Relaxed structures: F-43m BAs(110) on I-42m Cu2CdSiTe4(110)

6 cells of BAs(110) on 2 of Cu2CdSiTe4(110), with [1-1-1] along [1-10]; the film is strained by +4.5% and +0.7% in the plane and −0.4% along its normal. The learned potential PET-MAD placed the film on the substrate, for up to three pairs of terminations. DFT then relaxed up to 6 Å on each side of the interface, with the rest of the substrate held and the rest of the film rigid, and the same atoms of each slab alone.

The strained slab of F-43m BAs(110) alone (84 As and 84 B atoms), relaxed in r2SCAN+rVV10:
168
Lattice="5.1213 6.9759 0 -9.5022 6.9759 0 0 0 35.84" pbc="T T F"
As -4.146 3.932 6.879
As -0.856 5.096 6.878
As 2.436 6.258 6.878
As -8.898 7.421 6.878
As -5.607 8.583 6.878
As -2.317 9.746 6.879
B -2.813 5.45 7.398
B 0.479 6.614 7.396
B 3.769 7.777 7.397
B -7.564 8.94 7.396
B -4.274 10.102 7.396
B -0.982 11.263 7.397
As -1.822 2.271 8.669
As 1.469 3.433 8.668
B -0.542 3.962 8.665
B 2.75 5.125 8.666
As -6.573 5.757 8.668
As -3.282 6.921 8.668
B -5.293 7.449 8.665
As 0.009 8.083 8.668
B -2.002 8.613 8.666
B 1.289 9.775 8.666
As -4.742 11.571 8.668
B -3.462 13.263 8.665
As -4.191 3.97 10.345
As -0.9 5.132 10.345
As 2.39 6.296 10.345
As -8.941 7.458 10.345
As -5.651 8.62 10.345
As -2.361 9.783 10.345
B -2.912 5.694 10.357
B 0.378 6.856 10.357
B 3.67 8.019 10.358
B -7.663 9.182 10.357
B -4.373 10.344 10.358
B -1.082 11.507 10.357
As -1.817 2.229 12.028
As 1.474 3.392 12.028
B -0.542 3.96 12.029
B 2.748 5.122 12.029
As -6.568 5.717 12.028
As -3.277 6.88 12.028
B -5.294 7.447 12.029
As 0.013 8.042 12.028
B -2.003 8.61 12.029
B 1.288 9.773 12.029
As -4.738 11.53 12.028
B -3.463 13.261 12.029
As -4.193 3.973 13.711
As -0.902 5.136 13.711
B -2.918 5.704 13.711
As 2.389 6.298 13.711
B 0.373 6.866 13.711
As -8.944 7.461 13.711
B 3.664 8.029 13.711
As -5.653 8.623 13.711
B -7.669 9.191 13.711
As -2.362 9.786 13.711
B -4.378 10.354 13.711
B -1.088 11.517 13.711
As -1.817 2.229 15.394
As 1.474 3.392 15.394
B -0.542 3.96 15.394
B 2.748 5.122 15.394
As -6.568 5.717 15.394
As -3.277 6.88 15.394
B -5.294 7.447 15.394
As 0.013 8.042 15.394
B -2.003 8.61 15.394
B 1.288 9.773 15.394
As -4.738 11.53 15.394
B -3.463 13.261 15.394
As -4.193 3.973 17.077
As -0.902 5.136 17.077
B -2.918 5.704 17.077
As 2.389 6.298 17.077
B 0.373 6.866 17.077
As -8.944 7.461 17.077
B 3.664 8.029 17.077
As -5.653 8.623 17.077
B -7.669 9.191 17.077
As -2.362 9.786 17.077
B -4.378 10.354 17.077
B -1.088 11.517 17.077
As -1.817 2.229 18.759
As 1.474 3.392 18.759
B -0.542 3.96 18.76
B 2.748 5.122 18.76
As -6.568 5.717 18.759
As -3.277 6.88 18.759
B -5.294 7.447 18.76
As 0.013 8.042 18.759
B -2.003 8.61 18.76
B 1.288 9.773 18.76
As -4.738 11.53 18.759
B -3.463 13.261 18.76
As -4.193 3.973 20.442
As -0.902 5.136 20.442
B -2.918 5.704 20.443
As 2.389 6.298 20.442
B 0.373 6.866 20.443
As -8.944 7.461 20.442
B 3.664 8.029 20.443
As -5.653 8.623 20.442
B -7.669 9.191 20.443
As -2.362 9.786 20.442
B -4.378 10.354 20.443
B -1.088 11.517 20.443
As -1.817 2.229 22.125
As 1.474 3.392 22.125
B -0.542 3.96 22.125
B 2.748 5.122 22.125
As -6.568 5.717 22.125
As -3.277 6.88 22.125
B -5.294 7.447 22.125
As 0.013 8.042 22.125
B -2.003 8.61 22.125
B 1.288 9.773 22.125
As -4.738 11.53 22.125
B -3.463 13.261 22.125
As -4.193 3.973 23.808
As -0.902 5.136 23.808
B -2.918 5.704 23.808
As 2.389 6.298 23.808
B 0.373 6.866 23.808
As -8.944 7.461 23.808
B 3.664 8.029 23.808
As -5.653 8.623 23.808
B -7.669 9.191 23.808
As -2.362 9.786 23.808
B -4.378 10.354 23.808
B -1.088 11.517 23.808
As -1.81 2.221 25.486
As 1.481 3.384 25.486
B -0.538 3.951 25.479
B 2.753 5.114 25.479
As -6.561 5.709 25.486
As -3.27 6.872 25.486
B -5.289 7.439 25.479
As 0.021 8.034 25.486
B -1.998 8.602 25.479
B 1.293 9.765 25.479
As -4.731 11.522 25.486
B -3.458 13.252 25.479
As -4.198 4.013 27.176
As -0.907 5.175 27.176
B -2.919 5.701 27.177
As 2.383 6.338 27.176
B 0.372 6.863 27.177
As -8.949 7.501 27.176
B 3.663 8.026 27.177
As -5.659 8.663 27.176
B -7.67 9.189 27.177
As -2.368 9.826 27.176
B -4.379 10.351 27.177
B -1.088 11.514 27.177
B -0.442 3.715 28.455
B 2.849 4.878 28.455
B -5.193 7.203 28.455
B -1.903 8.366 28.455
B 1.388 9.529 28.455
B -3.363 13.017 28.455
As -1.775 2.196 28.953
As 1.516 3.359 28.953
As -6.526 5.684 28.953
As -3.235 6.847 28.953
As 0.056 8.01 28.953
As -4.695 11.498 28.953
